Relaxed structures from a DFT study of an adlayer of CH3CH(CH2)CH3 on Al-terminated RuAl(100)

They can include metastable forms and reference structures, such as a clean host or a free molecule. Learned potentials proposed many of the starting structures, and made any amorphous part.

A slab (Al48C4H9Ru36), relaxed in rev-vdW-DF2 with the first 48 atoms held:
97
Lattice="10.7907 0 0 -4.1503 9.9606 0 0 0 27.5" pbc="T T F"
Al 0 0 6
Al 4.15 0.83 6
Al 8.3 1.66 6
Al 1.66 2.49 6
Al 5.81 3.32 6
Al -0.83 4.15 6
Al 3.32 4.98 6
Al 7.471 5.81 6
Al 0.83 6.64 6
Al 4.98 7.471 6
Al -1.66 8.3 6
Al 2.49 9.131 6
Ru 2.075 0.415 7.496
Ru 6.225 1.245 7.496
Ru -0.415 2.075 7.496
Ru 3.735 2.905 7.496
Ru 7.886 3.735 7.496
Ru 1.245 4.565 7.496
Ru 5.395 5.395 7.496
Ru -1.245 6.225 7.496
Ru 2.905 7.056 7.496
Ru 7.055 7.886 7.496
Ru 0.415 8.716 7.496
Ru 4.565 9.546 7.496
Al 0 0 8.993
Al 4.15 0.83 8.993
Al 8.3 1.66 8.993
Al 1.66 2.49 8.993
Al 5.81 3.32 8.993
Al -0.83 4.15 8.993
Al 3.32 4.98 8.993
Al 7.471 5.81 8.993
Al 0.83 6.64 8.993
Al 4.98 7.471 8.993
Al -1.66 8.3 8.993
Al 2.49 9.131 8.993
Ru 2.075 0.415 10.489
Ru 6.225 1.245 10.489
Ru -0.415 2.075 10.489
Ru 3.735 2.905 10.489
Ru 7.886 3.735 10.489
Ru 1.245 4.565 10.489
Ru 5.395 5.395 10.489
Ru -1.245 6.225 10.489
Ru 2.905 7.056 10.489
Ru 7.055 7.886 10.489
Ru 0.415 8.716 10.489
Ru 4.565 9.546 10.489
Al 0.001 0.001 11.967
Al 4.151 0.819 11.973
Al 8.301 1.661 11.966
Al 1.659 2.5 11.972
Al 5.81 3.322 11.967
Al -0.827 4.154 11.973
Al 3.32 4.981 11.973
Al 7.479 5.813 11.972
Al 0.83 6.641 11.992
Al 4.97 7.467 11.973
Al -1.66 8.301 11.972
Al 2.487 9.126 11.972
Ru 2.071 0.422 13.529
Ru 6.227 1.245 13.522
Ru -0.418 2.076 13.526
Ru 3.741 2.896 13.527
Ru 7.887 3.734 13.526
Ru 1.241 4.589 13.537
Ru 5.404 5.395 13.53
Ru -1.223 6.231 13.534
Ru 2.882 7.05 13.539
Ru 7.044 7.888 13.526
Ru 0.419 8.691 13.54
Ru 4.565 9.547 13.523
Al -0.002 0.003 14.796
Al 4.156 0.805 14.789
Al 8.3 1.661 14.795
Al 1.655 2.516 14.783
Al 5.813 3.319 14.796
Al -0.828 4.156 14.803
Al 3.318 4.979 14.783
Al 7.498 5.817 14.787
Al 4.955 7.466 14.789
Al -1.663 8.297 14.781
Al 2.486 9.126 14.792
Al 0.826 6.63 15.087
H -0.491 4.718 16.863
C 0.663 6.558 17.113
H 0.064 7.444 17.397
H 1.851 4.107 17.509
H 1.661 6.717 17.563
C 0.03 5.291 17.697
C 1.071 4.326 18.259
H -1.86 6.215 18.265
H 0.619 3.371 18.57
C -1.08 5.576 18.71
H -1.557 4.649 19.067
H 1.569 4.773 19.134
H -0.669 6.11 19.583

A slab (Al48C4H9Ru36), relaxed in rev-vdW-DF2 with the first 48 atoms held:
97
Lattice="10.7907 0 0 -4.1503 9.9606 0 0 0 27.5" pbc="T T F"
Al 0 0 6
Al 4.15 0.83 6
Al 8.3 1.66 6
Al 1.66 2.49 6
Al 5.81 3.32 6
Al -0.83 4.15 6
Al 3.32 4.98 6
Al 7.471 5.81 6
Al 0.83 6.64 6
Al 4.98 7.471 6
Al -1.66 8.3 6
Al 2.49 9.131 6
Ru 2.075 0.415 7.496
Ru 6.225 1.245 7.496
Ru -0.415 2.075 7.496
Ru 3.735 2.905 7.496
Ru 7.886 3.735 7.496
Ru 1.245 4.565 7.496
Ru 5.395 5.395 7.496
Ru -1.245 6.225 7.496
Ru 2.905 7.056 7.496
Ru 7.055 7.886 7.496
Ru 0.415 8.716 7.496
Ru 4.565 9.546 7.496
Al 0 0 8.993
Al 4.15 0.83 8.993
Al 8.3 1.66 8.993
Al 1.66 2.49 8.993
Al 5.81 3.32 8.993
Al -0.83 4.15 8.993
Al 3.32 4.98 8.993
Al 7.471 5.81 8.993
Al 0.83 6.64 8.993
Al 4.98 7.471 8.993
Al -1.66 8.3 8.993
Al 2.49 9.131 8.993
Ru 2.075 0.415 10.489
Ru 6.225 1.245 10.489
Ru -0.415 2.075 10.489
Ru 3.735 2.905 10.489
Ru 7.886 3.735 10.489
Ru 1.245 4.565 10.489
Ru 5.395 5.395 10.489
Ru -1.245 6.225 10.489
Ru 2.905 7.056 10.489
Ru 7.055 7.886 10.489
Ru 0.415 8.716 10.489
Ru 4.565 9.546 10.489
Al 4.151 0.821 11.973
Al 8.3 1.659 11.966
Al 1.66 2.501 11.973
Al 5.809 3.319 11.967
Al -0.827 4.155 11.972
Al 3.32 4.98 11.972
Al 7.481 5.814 11.973
Al 0.83 6.64 11.992
Al 4.971 7.467 11.972
Al -1.66 8.3 11.972
Al 2.488 9.127 11.973
Al -4.15 9.96 11.967
Ru 2.069 0.424 13.527
Ru 6.227 1.244 13.526
Ru -0.417 2.075 13.523
Ru 3.739 2.897 13.53
Ru 7.886 3.733 13.522
Ru 1.241 4.589 13.539
Ru 5.406 5.393 13.526
Ru -1.221 6.231 13.541
Ru 2.881 7.05 13.536
Ru 7.048 7.886 13.528
Ru 0.419 8.693 13.534
Ru 4.563 9.548 13.526
Al 10.787 0 14.796
Al 4.155 0.801 14.788
Al 8.3 1.66 14.796
Al 1.655 2.516 14.789
Al 5.812 3.319 14.796
Al -0.827 4.156 14.792
Al 3.321 4.982 14.782
Al 7.495 5.815 14.789
Al 4.955 7.465 14.781
Al -1.658 8.304 14.781
Al 2.486 9.125 14.804
Al 0.838 6.646 15.088
H 2.139 8.565 16.895
C 0.819 6.839 17.113
H 3.534 6.542 17.416
H -0.216 7.135 17.37
H 0.97 5.849 17.583
C 1.809 7.845 17.71
C 3.086 7.17 18.205
H 0.318 9.278 18.396
H 3.842 7.906 18.525
C 1.195 8.739 18.789
H 2.86 6.515 19.062
H 1.917 9.483 19.162
H 0.858 8.129 19.641

A slab (Al48C4H9Ru36), relaxed in rev-vdW-DF2 with the first 48 atoms held:
97
Lattice="10.7907 0 0 -4.1503 9.9606 0 0 0 27.5" pbc="T T F"
Al 0 0 6
Al 4.15 0.83 6
Al 8.3 1.66 6
Al 1.66 2.49 6
Al 5.81 3.32 6
Al -0.83 4.15 6
Al 3.32 4.98 6
Al 7.471 5.81 6
Al 0.83 6.64 6
Al 4.98 7.471 6
Al -1.66 8.3 6
Al 2.49 9.131 6
Ru 2.075 0.415 7.496
Ru 6.225 1.245 7.496
Ru -0.415 2.075 7.496
Ru 3.735 2.905 7.496
Ru 7.886 3.735 7.496
Ru 1.245 4.565 7.496
Ru 5.395 5.395 7.496
Ru -1.245 6.225 7.496
Ru 2.905 7.056 7.496
Ru 7.055 7.886 7.496
Ru 0.415 8.716 7.496
Ru 4.565 9.546 7.496
Al 0 0 8.993
Al 4.15 0.83 8.993
Al 8.3 1.66 8.993
Al 1.66 2.49 8.993
Al 5.81 3.32 8.993
Al -0.83 4.15 8.993
Al 3.32 4.98 8.993
Al 7.471 5.81 8.993
Al 0.83 6.64 8.993
Al 4.98 7.471 8.993
Al -1.66 8.3 8.993
Al 2.49 9.131 8.993
Ru 2.075 0.415 10.489
Ru 6.225 1.245 10.489
Ru -0.415 2.075 10.489
Ru 3.735 2.905 10.489
Ru 7.886 3.735 10.489
Ru 1.245 4.565 10.489
Ru 5.395 5.395 10.489
Ru -1.245 6.225 10.489
Ru 2.905 7.056 10.489
Ru 7.055 7.886 10.489
Ru 0.415 8.716 10.489
Ru 4.565 9.546 10.489
Al 0.011 0.004 11.973
Al 4.15 0.83 11.991
Al 8.291 1.657 11.972
Al 1.66 2.49 11.972
Al 5.808 3.316 11.973
Al -0.83 4.149 11.967
Al 3.321 4.971 11.973
Al 7.47 5.81 11.966
Al 0.83 6.652 11.973
Al 4.979 7.47 11.967
Al -1.657 8.305 11.972
Al 2.49 9.13 11.972
Ru 2.099 0.42 13.54
Ru 6.202 1.239 13.537
Ru -0.423 2.076 13.529
Ru 3.739 2.882 13.534
Ru 7.883 3.737 13.526
Ru 1.239 4.575 13.527
Ru 5.397 5.395 13.526
Ru -1.247 6.225 13.523
Ru 2.909 7.047 13.53
Ru 7.056 7.883 13.522
Ru 0.411 8.739 13.539
Ru 4.576 9.543 13.526
Al 0.025 0.004 14.789
Al 8.275 1.654 14.782
Al 1.663 2.494 14.781
Al 5.806 3.315 14.804
Al -0.834 4.151 14.796
Al 3.325 4.952 14.787
Al 7.47 5.81 14.795
Al 0.825 6.666 14.789
Al 4.982 7.469 14.796
Al -1.657 8.306 14.792
Al 2.491 9.133 14.783
Al 4.159 0.836 15.086
H 5.434 2.775 16.866
C 4.16 1.015 17.113
H 3.114 1.243 17.394
H 6.878 0.826 17.499
H 4.382 0.03 17.565
C 5.1 2.073 17.698
C 6.387 1.466 18.253
H 3.54 3.479 18.278
H 7.105 2.24 18.565
C 4.424 2.991 18.718
H 6.16 0.833 19.127
H 5.108 3.778 19.076
H 4.085 2.407 19.589

A slab (Al48C4H9Ru36), relaxed in rev-vdW-DF2 with the first 48 atoms held:
97
Lattice="10.7907 0 0 -4.1503 9.9606 0 0 0 27.5" pbc="T T F"
Al 0 0 6
Al 4.15 0.83 6
Al 8.3 1.66 6
Al 1.66 2.49 6
Al 5.81 3.32 6
Al -0.83 4.15 6
Al 3.32 4.98 6
Al 7.471 5.81 6
Al 0.83 6.64 6
Al 4.98 7.471 6
Al -1.66 8.3 6
Al 2.49 9.131 6
Ru 2.075 0.415 7.496
Ru 6.225 1.245 7.496
Ru -0.415 2.075 7.496
Ru 3.735 2.905 7.496
Ru 7.886 3.735 7.496
Ru 1.245 4.565 7.496
Ru 5.395 5.395 7.496
Ru -1.245 6.225 7.496
Ru 2.905 7.056 7.496
Ru 7.055 7.886 7.496
Ru 0.415 8.716 7.496
Ru 4.565 9.546 7.496
Al 0 0 8.993
Al 4.15 0.83 8.993
Al 8.3 1.66 8.993
Al 1.66 2.49 8.993
Al 5.81 3.32 8.993
Al -0.83 4.15 8.993
Al 3.32 4.98 8.993
Al 7.471 5.81 8.993
Al 0.83 6.64 8.993
Al 4.98 7.471 8.993
Al -1.66 8.3 8.993
Al 2.49 9.131 8.993
Ru 2.075 0.415 10.489
Ru 6.225 1.245 10.489
Ru -0.415 2.075 10.489
Ru 3.735 2.905 10.489
Ru 7.886 3.735 10.489
Ru 1.245 4.565 10.489
Ru 5.395 5.395 10.489
Ru -1.245 6.225 10.489
Ru 2.905 7.056 10.489
Ru 7.055 7.886 10.489
Ru 0.415 8.716 10.489
Ru 4.565 9.546 10.489
Al 4.151 0.82 11.974
Al 8.3 1.661 11.965
Al 1.661 2.501 11.972
Al 5.808 3.321 11.968
Al -0.827 4.157 11.971
Al 3.321 4.979 11.975
Al 7.479 5.814 11.974
Al 0.829 6.641 11.992
Al 4.972 7.466 11.973
Al -1.661 8.3 11.974
Al 2.485 9.126 11.971
Al -4.148 9.959 11.966
Ru 2.071 0.422 13.527
Ru 6.228 1.246 13.523
Ru -0.417 2.074 13.521
Ru 3.74 2.899 13.533
Ru 7.886 3.733 13.522
Ru 1.245 4.59 13.536
Ru 5.402 5.394 13.532
Ru -1.224 6.234 13.54
Ru 2.883 7.047 13.534
Ru 7.046 7.887 13.53
Ru 0.415 8.691 13.541
Ru 4.567 9.548 13.52
Al -0.001 0.002 14.797
Al 4.154 0.806 14.787
Al 8.302 1.66 14.794
Al 1.655 2.516 14.782
Al 5.811 3.32 14.798
Al -0.824 4.156 14.781
Al 3.321 4.981 14.806
Al 7.493 5.815 14.788
Al 4.952 7.465 14.787
Al -1.661 8.302 14.795
Al 2.49 9.123 14.779
Al 0.836 6.632 15.087
H 2.775 5.357 16.867
C 1.018 6.634 17.113
H 1.253 7.679 17.391
H 0.819 3.917 17.489
H 0.033 6.419 17.567
C 2.072 5.689 17.699
C 1.458 4.402 18.247
H 3.481 7.242 18.289
H 2.23 3.68 18.557
C 2.988 6.358 18.724
H 0.825 4.628 19.12
H 3.77 5.671 19.085
H 2.401 6.698 19.593

A slab (Al48C4H9Ru36), relaxed in rev-vdW-DF2 with the first 48 atoms held:
97
Lattice="10.7907 0 0 -4.1503 9.9606 0 0 0 27.5" pbc="T T F"
Al 0 0 6
Al 4.15 0.83 6
Al 8.3 1.66 6
Al 1.66 2.49 6
Al 5.81 3.32 6
Al -0.83 4.15 6
Al 3.32 4.98 6
Al 7.471 5.81 6
Al 0.83 6.64 6
Al 4.98 7.471 6
Al -1.66 8.3 6
Al 2.49 9.131 6
Ru 2.075 0.415 7.496
Ru 6.225 1.245 7.496
Ru -0.415 2.075 7.496
Ru 3.735 2.905 7.496
Ru 7.886 3.735 7.496
Ru 1.245 4.565 7.496
Ru 5.395 5.395 7.496
Ru -1.245 6.225 7.496
Ru 2.905 7.056 7.496
Ru 7.055 7.886 7.496
Ru 0.415 8.716 7.496
Ru 4.565 9.546 7.496
Al 0 0 8.993
Al 4.15 0.83 8.993
Al 8.3 1.66 8.993
Al 1.66 2.49 8.993
Al 5.81 3.32 8.993
Al -0.83 4.15 8.993
Al 3.32 4.98 8.993
Al 7.471 5.81 8.993
Al 0.83 6.64 8.993
Al 4.98 7.471 8.993
Al -1.66 8.3 8.993
Al 2.49 9.131 8.993
Ru 2.075 0.415 10.489
Ru 6.225 1.245 10.489
Ru -0.415 2.075 10.489
Ru 3.735 2.905 10.489
Ru 7.886 3.735 10.489
Ru 1.245 4.565 10.489
Ru 5.395 5.395 10.489
Ru -1.245 6.225 10.489
Ru 2.905 7.056 10.489
Ru 7.055 7.886 10.489
Ru 0.415 8.716 10.489
Ru 4.565 9.546 10.489
Al 0 0 11.973
Al 4.161 0.834 11.973
Al 8.3 1.66 11.991
Al 1.651 2.487 11.972
Al 5.81 3.32 11.972
Al -0.832 4.146 11.973
Al 3.32 4.979 11.967
Al 7.471 5.801 11.973
Al 0.83 6.64 11.966
Al 4.98 7.482 11.973
Al -1.661 8.3 11.967
Al 2.494 9.135 11.972
Ru 2.086 0.413 13.527
Ru 6.25 1.251 13.54
Ru -0.439 2.07 13.537
Ru 3.727 2.906 13.529
Ru 7.889 3.713 13.533
Ru 1.243 4.567 13.526
Ru 5.389 5.405 13.527
Ru -1.243 6.225 13.526
Ru 2.903 7.055 13.523
Ru 7.059 7.878 13.53
Ru 0.415 8.714 13.522
Ru 4.561 9.569 13.539
Al 0.001 0.002 14.783
Al 4.175 0.835 14.789
Al 1.634 2.485 14.782
Al 5.813 3.324 14.781
Al -0.834 4.145 14.803
Al 3.317 4.981 14.796
Al 7.476 5.782 14.787
Al 0.829 6.64 14.795
Al 4.975 7.496 14.789
Al -1.658 8.299 14.796
Al 2.493 9.136 14.792
Al 8.308 1.667 15.087
H -1.204 3.607 16.869
C 8.302 1.856 17.113
H 7.259 2.105 17.385
H 0.229 1.639 17.469
H 8.503 0.87 17.573
C 9.256 2.901 17.698
C -0.247 2.276 18.233
H 7.717 4.315 18.311
H 0.482 3.041 18.544
C 8.6 3.813 18.736
H -0.47 1.638 19.104
H -1.495 4.588 19.097
H 8.264 3.221 19.603

A slab (Al48C8H18Ru36), relaxed in rev-vdW-DF2 with the first 48 atoms held:
110
Lattice="10.7907 0 0 -4.1503 9.9606 0 0 0 27.5" pbc="T T F"
Al 0 0 6
Al 4.15 0.83 6
Al 8.3 1.66 6
Al 1.66 2.49 6
Al 5.81 3.32 6
Al -0.83 4.15 6
Al 3.32 4.98 6
Al 7.471 5.81 6
Al 0.83 6.64 6
Al 4.98 7.471 6
Al -1.66 8.3 6
Al 2.49 9.131 6
Ru 2.075 0.415 7.496
Ru 6.225 1.245 7.496
Ru -0.415 2.075 7.496
Ru 3.735 2.905 7.496
Ru 7.886 3.735 7.496
Ru 1.245 4.565 7.496
Ru 5.395 5.395 7.496
Ru -1.245 6.225 7.496
Ru 2.905 7.056 7.496
Ru 7.055 7.886 7.496
Ru 0.415 8.716 7.496
Ru 4.565 9.546 7.496
Al 0 0 8.993
Al 4.15 0.83 8.993
Al 8.3 1.66 8.993
Al 1.66 2.49 8.993
Al 5.81 3.32 8.993
Al -0.83 4.15 8.993
Al 3.32 4.98 8.993
Al 7.471 5.81 8.993
Al 0.83 6.64 8.993
Al 4.98 7.471 8.993
Al -1.66 8.3 8.993
Al 2.49 9.131 8.993
Ru 2.075 0.415 10.489
Ru 6.225 1.245 10.489
Ru -0.415 2.075 10.489
Ru 3.735 2.905 10.489
Ru 7.886 3.735 10.489
Ru 1.245 4.565 10.489
Ru 5.395 5.395 10.489
Ru -1.245 6.225 10.489
Ru 2.905 7.056 10.489
Ru 7.055 7.886 10.489
Ru 0.415 8.716 10.489
Ru 4.565 9.546 10.489
Al 0.004 0.007 11.979
Al 4.145 0.825 11.977
Al 8.316 1.662 11.972
Al 1.661 2.479 11.997
Al 5.799 3.316 11.968
Al -0.829 4.157 11.973
Al 3.316 4.977 11.969
Al 7.472 5.815 11.966
Al 0.833 6.631 11.978
Al 4.987 7.474 11.971
Al -1.662 8.317 11.997
Al 2.48 9.125 11.971
Ru 6.236 1.245 13.516
Ru -0.385 2.091 13.547
Ru 3.71 2.897 13.532
Ru 7.878 3.733 13.512
Ru 1.251 4.535 13.533
Ru 5.394 5.395 13.513
Ru -1.252 6.256 13.522
Ru 2.912 7.055 13.527
Ru 7.076 7.893 13.528
Ru 0.394 8.699 13.535
Ru 4.557 9.545 13.52
Ru 2.072 0.42 13.555
Al 0.001 0.003 14.79
Al 4.151 0.823 14.777
Al 8.327 1.667 14.79
Al 5.79 3.316 14.778
Al -0.835 4.181 14.773
Al 3.314 4.974 14.785
Al 7.472 5.814 14.779
Al 0.831 6.612 14.797
Al 5.002 7.473 14.79
Al 2.464 9.124 14.793
Al 1.685 2.485 15.13
Al -1.661 8.311 15.078
H 0.228 6.946 16.866
H 3.509 4.559 17.092
C -1.512 8.251 17.102
C 1.43 2.494 17.157
H 4.225 2.122 17.341
H 0.48 3.054 17.288
H 1.173 1.448 17.426
H -1.287 9.287 17.411
H -1.741 5.531 17.486
H -2.509 8.026 17.526
C -0.472 7.294 17.694
H 1.956 5.122 17.786
C 2.829 4.478 17.97
C 2.434 3.019 18.203
C -1.108 6.019 18.247
C 3.682 2.141 18.305
H 0.954 8.832 18.285
H 3.421 1.104 18.565
H -0.353 5.289 18.582
C 0.447 7.957 18.722
H 3.395 4.892 18.82
H 4.383 2.517 19.068
H -1.754 6.263 19.106
H 1.219 7.262 19.091
H 1.941 2.987 19.196
H -0.141 8.308 19.585

A slab (Al48C8H18Ru36), relaxed in rev-vdW-DF2 with the first 48 atoms held:
110
Lattice="10.7907 0 0 -4.1503 9.9606 0 0 0 27.5" pbc="T T F"
Al 0 0 6
Al 4.15 0.83 6
Al 8.3 1.66 6
Al 1.66 2.49 6
Al 5.81 3.32 6
Al -0.83 4.15 6
Al 3.32 4.98 6
Al 7.471 5.81 6
Al 0.83 6.64 6
Al 4.98 7.471 6
Al -1.66 8.3 6
Al 2.49 9.131 6
Ru 2.075 0.415 7.496
Ru 6.225 1.245 7.496
Ru -0.415 2.075 7.496
Ru 3.735 2.905 7.496
Ru 7.886 3.735 7.496
Ru 1.245 4.565 7.496
Ru 5.395 5.395 7.496
Ru -1.245 6.225 7.496
Ru 2.905 7.056 7.496
Ru 7.055 7.886 7.496
Ru 0.415 8.716 7.496
Ru 4.565 9.546 7.496
Al 0 0 8.993
Al 4.15 0.83 8.993
Al 8.3 1.66 8.993
Al 1.66 2.49 8.993
Al 5.81 3.32 8.993
Al -0.83 4.15 8.993
Al 3.32 4.98 8.993
Al 7.471 5.81 8.993
Al 0.83 6.64 8.993
Al 4.98 7.471 8.993
Al -1.66 8.3 8.993
Al 2.49 9.131 8.993
Ru 2.075 0.415 10.489
Ru 6.225 1.245 10.489
Ru -0.415 2.075 10.489
Ru 3.735 2.905 10.489
Ru 7.886 3.735 10.489
Ru 1.245 4.565 10.489
Ru 5.395 5.395 10.489
Ru -1.245 6.225 10.489
Ru 2.905 7.056 10.489
Ru 7.055 7.886 10.489
Ru 0.415 8.716 10.489
Ru 4.565 9.546 10.489
Al 0.001 -0.001 11.97
Al 4.158 0.843 11.977
Al 8.299 1.661 11.988
Al 1.655 2.491 11.976
Al 5.81 3.321 11.98
Al -0.824 4.149 11.975
Al 3.323 4.979 11.989
Al 7.461 5.797 11.976
Al 0.829 6.641 11.971
Al 4.977 7.475 11.976
Al -1.66 8.301 11.965
Al 2.494 9.124 11.974
Ru 2.082 0.414 13.522
Ru 6.251 1.245 13.53
Ru -0.438 2.064 13.529
Ru 3.728 2.93 13.54
Ru 7.895 3.71 13.533
Ru 1.267 4.575 13.526
Ru 5.37 5.393 13.54
Ru -1.251 6.228 13.521
Ru 2.904 7.03 13.529
Ru 7.059 7.879 13.519
Ru 0.41 8.72 13.521
Ru 4.567 9.572 13.531
Al 4.173 0.858 14.784
Al 1.639 2.493 14.777
Al 5.811 3.319 14.804
Al -0.809 4.151 14.776
Al 7.454 5.78 14.78
Al 0.828 6.64 14.804
Al 4.97 7.488 14.777
Al -1.661 8.299 14.8
Al 2.495 9.113 14.772
Al -4.149 9.959 14.794
Al 8.292 1.669 15.085
Al 3.317 4.986 15.084
H 6.341 2.944 16.841
H 1.373 6.246 16.856
C 8.115 1.688 17.11
C 3.152 4.999 17.111
H 7.915 0.643 17.411
H 2.963 3.95 17.408
H 8.257 4.41 17.52
H 4.135 5.261 17.548
H 3.279 7.719 17.537
H 9.095 1.944 17.554
C 7.033 2.612 17.683
C 2.067 5.912 17.694
H 5.641 1.026 18.222
H 0.68 4.317 18.225
C 7.61 3.904 18.257
C 2.641 7.203 18.276
H 6.818 4.607 18.559
H 1.848 7.901 18.589
C 6.102 1.917 18.677
C 1.145 5.203 18.687
H 5.295 2.587 19.016
H 0.34 5.866 19.043
H 8.229 3.682 19.142
H 3.268 6.977 19.154
H 6.67 1.583 19.561
H 1.721 4.859 19.562

A slab (Al48C8H18Ru36), relaxed in rev-vdW-DF2 with the first 48 atoms held:
110
Lattice="10.7907 0 0 -4.1503 9.9606 0 0 0 27.5" pbc="T T F"
Al 0 0 6
Al 4.15 0.83 6
Al 8.3 1.66 6
Al 1.66 2.49 6
Al 5.81 3.32 6
Al -0.83 4.15 6
Al 3.32 4.98 6
Al 7.471 5.81 6
Al 0.83 6.64 6
Al 4.98 7.471 6
Al -1.66 8.3 6
Al 2.49 9.131 6
Ru 2.075 0.415 7.496
Ru 6.225 1.245 7.496
Ru -0.415 2.075 7.496
Ru 3.735 2.905 7.496
Ru 7.886 3.735 7.496
Ru 1.245 4.565 7.496
Ru 5.395 5.395 7.496
Ru -1.245 6.225 7.496
Ru 2.905 7.056 7.496
Ru 7.055 7.886 7.496
Ru 0.415 8.716 7.496
Ru 4.565 9.546 7.496
Al 0 0 8.993
Al 4.15 0.83 8.993
Al 8.3 1.66 8.993
Al 1.66 2.49 8.993
Al 5.81 3.32 8.993
Al -0.83 4.15 8.993
Al 3.32 4.98 8.993
Al 7.471 5.81 8.993
Al 0.83 6.64 8.993
Al 4.98 7.471 8.993
Al -1.66 8.3 8.993
Al 2.49 9.131 8.993
Ru 2.075 0.415 10.489
Ru 6.225 1.245 10.489
Ru -0.415 2.075 10.489
Ru 3.735 2.905 10.489
Ru 7.886 3.735 10.489
Ru 1.245 4.565 10.489
Ru 5.395 5.395 10.489
Ru -1.245 6.225 10.489
Ru 2.905 7.056 10.489
Ru 7.055 7.886 10.489
Ru 0.415 8.716 10.489
Ru 4.565 9.546 10.489
Al -0.001 0.002 11.971
Al 4.146 0.837 11.973
Al 8.302 1.661 11.965
Al 1.662 2.486 11.976
Al 5.811 3.32 11.968
Al -0.819 4.163 11.977
Al 3.318 4.982 11.989
Al 7.462 5.812 11.976
Al 0.833 6.638 11.979
Al 4.986 7.468 11.977
Al -1.66 8.301 11.988
Al 2.483 9.113 11.976
Ru 2.073 0.393 13.53
Ru 6.231 1.238 13.517
Ru -0.419 2.083 13.525
Ru 3.734 2.933 13.528
Ru 7.893 3.733 13.519
Ru 1.274 4.567 13.54
Ru 5.369 5.385 13.531
Ru -1.257 6.25 13.531
Ru 2.917 7.024 13.548
Ru 7.079 7.897 13.532
Ru 0.389 8.713 13.527
Ru 4.559 9.547 13.517
Al -0.001 0.002 14.795
Al 4.143 0.845 14.765
Al 8.299 1.659 14.8
Al 1.669 2.476 14.781
Al 5.811 3.319 14.784
Al -0.81 4.184 14.784
Al 7.449 5.809 14.776
Al 0.827 6.64 14.797
Al 5.002 7.471 14.781
Al 2.471 9.099 14.777
Al 3.32 4.963 15.125
Al -1.651 8.304 15.083
H 0.279 7.022 16.867
C 3.282 5.229 17.148
C -1.583 8.137 17.108
H 2.362 2.496 17.171
H 4.884 2.866 17.234
H 2.338 5.783 17.33
H 4.083 5.971 17.348
H -2.445 7.5 17.383
H 0.832 9.405 17.442
H -1.785 9.124 17.566
C -0.293 7.553 17.694
C 2.256 3.094 18.101
H 1.268 3.58 18.081
C 4.751 3.419 18.184
C 3.389 4.117 18.21
C 0.652 8.635 18.212
H 5.576 4.144 18.273
H -1.152 5.654 18.332
H 1.626 8.217 18.515
C -0.536 6.469 18.746
H 2.272 2.373 18.934
H 4.85 2.683 18.998
H 0.41 6.035 19.11
H 0.205 9.139 19.086
H 3.292 4.586 19.21
H -1.076 6.892 19.608

A slab (Al48C8H18Ru36), relaxed in rev-vdW-DF2 with the first 48 atoms held:
110
Lattice="10.7907 0 0 -4.1503 9.9606 0 0 0 27.5" pbc="T T F"
Al 0 0 6
Al 4.15 0.83 6
Al 8.3 1.66 6
Al 1.66 2.49 6
Al 5.81 3.32 6
Al -0.83 4.15 6
Al 3.32 4.98 6
Al 7.471 5.81 6
Al 0.83 6.64 6
Al 4.98 7.471 6
Al -1.66 8.3 6
Al 2.49 9.131 6
Ru 2.075 0.415 7.496
Ru 6.225 1.245 7.496
Ru -0.415 2.075 7.496
Ru 3.735 2.905 7.496
Ru 7.886 3.735 7.496
Ru 1.245 4.565 7.496
Ru 5.395 5.395 7.496
Ru -1.245 6.225 7.496
Ru 2.905 7.056 7.496
Ru 7.055 7.886 7.496
Ru 0.415 8.716 7.496
Ru 4.565 9.546 7.496
Al 0 0 8.993
Al 4.15 0.83 8.993
Al 8.3 1.66 8.993
Al 1.66 2.49 8.993
Al 5.81 3.32 8.993
Al -0.83 4.15 8.993
Al 3.32 4.98 8.993
Al 7.471 5.81 8.993
Al 0.83 6.64 8.993
Al 4.98 7.471 8.993
Al -1.66 8.3 8.993
Al 2.49 9.131 8.993
Ru 2.075 0.415 10.489
Ru 6.225 1.245 10.489
Ru -0.415 2.075 10.489
Ru 3.735 2.905 10.489
Ru 7.886 3.735 10.489
Ru 1.245 4.565 10.489
Ru 5.395 5.395 10.489
Ru -1.245 6.225 10.489
Ru 2.905 7.056 10.489
Ru 7.055 7.886 10.489
Ru 0.415 8.716 10.489
Ru 4.565 9.546 10.489
Al 4.157 0.834 11.972
Al 8.3 1.671 11.995
Al 1.65 2.483 11.972
Al 5.811 3.325 11.977
Al -0.833 4.144 11.973
Al 3.334 4.982 11.97
Al 7.468 5.802 11.996
Al 0.821 6.638 11.967
Al 4.983 7.48 11.976
Al -1.665 8.3 11.972
Al 2.494 9.135 11.969
Al 6.644 9.95 11.98
Ru 2.083 0.412 13.532
Ru 6.247 1.253 13.529
Ru -0.434 2.056 13.535
Ru 3.726 2.904 13.521
Ru 7.882 3.735 13.539
Ru 1.257 4.565 13.513
Ru 5.419 5.409 13.541
Ru -1.268 6.22 13.523
Ru 2.898 7.054 13.516
Ru 7.066 7.858 13.538
Ru 0.414 8.716 13.514
Ru 4.561 9.579 13.533
Al 4.174 0.834 14.79
Al 1.634 2.485 14.793
Al 5.813 3.325 14.787
Al -0.831 4.145 14.762
Al 3.343 4.987 14.791
Al 0.808 6.635 14.776
Al 4.978 7.498 14.774
Al -1.658 8.29 14.807
Al 2.492 9.136 14.782
Al 6.643 9.933 14.809
Al 8.297 1.683 15.083
Al 7.484 5.784 15.09
H 10.131 0.351 17.019
H -1.803 7.522 16.995
C 8.464 1.755 17.102
C 7.453 5.981 17.112
H -0.678 5.279 17.24
H 8.848 2.771 17.317
H 6.49 6.482 17.332
H 3.849 9.023 17.368
H 7.459 1.719 17.566
H 7.386 4.985 17.592
C -2.192 6.774 17.75
C 9.368 0.714 17.772
C -1.011 5.875 18.11
C 4.427 9.443 18.21
H -0.144 6.454 18.468
H 0.014 2.136 18.59
H 5.077 8.646 18.603
H -3.418 8.316 18.674
C 10.184 1.293 18.933
H -1.302 5.163 18.9
C -2.625 7.609 18.957
H 3.708 9.718 19
H 0.056 0.541 19.389
H -1.785 8.186 19.378
H 9.507 1.673 19.716
H 7.766 6.955 19.75
